Relaxed crystal structures

V6FeAl (Pm-3), relaxed in r2SCAN:
{"group": "Pm-3", "cell": {"a": 4.708}, "sites": [["V", "6f", 0.2425, 0, 0.5], ["Fe", "1a", 0, 0, 0], ["Al", "1b", 0.5, 0.5, 0.5]]}
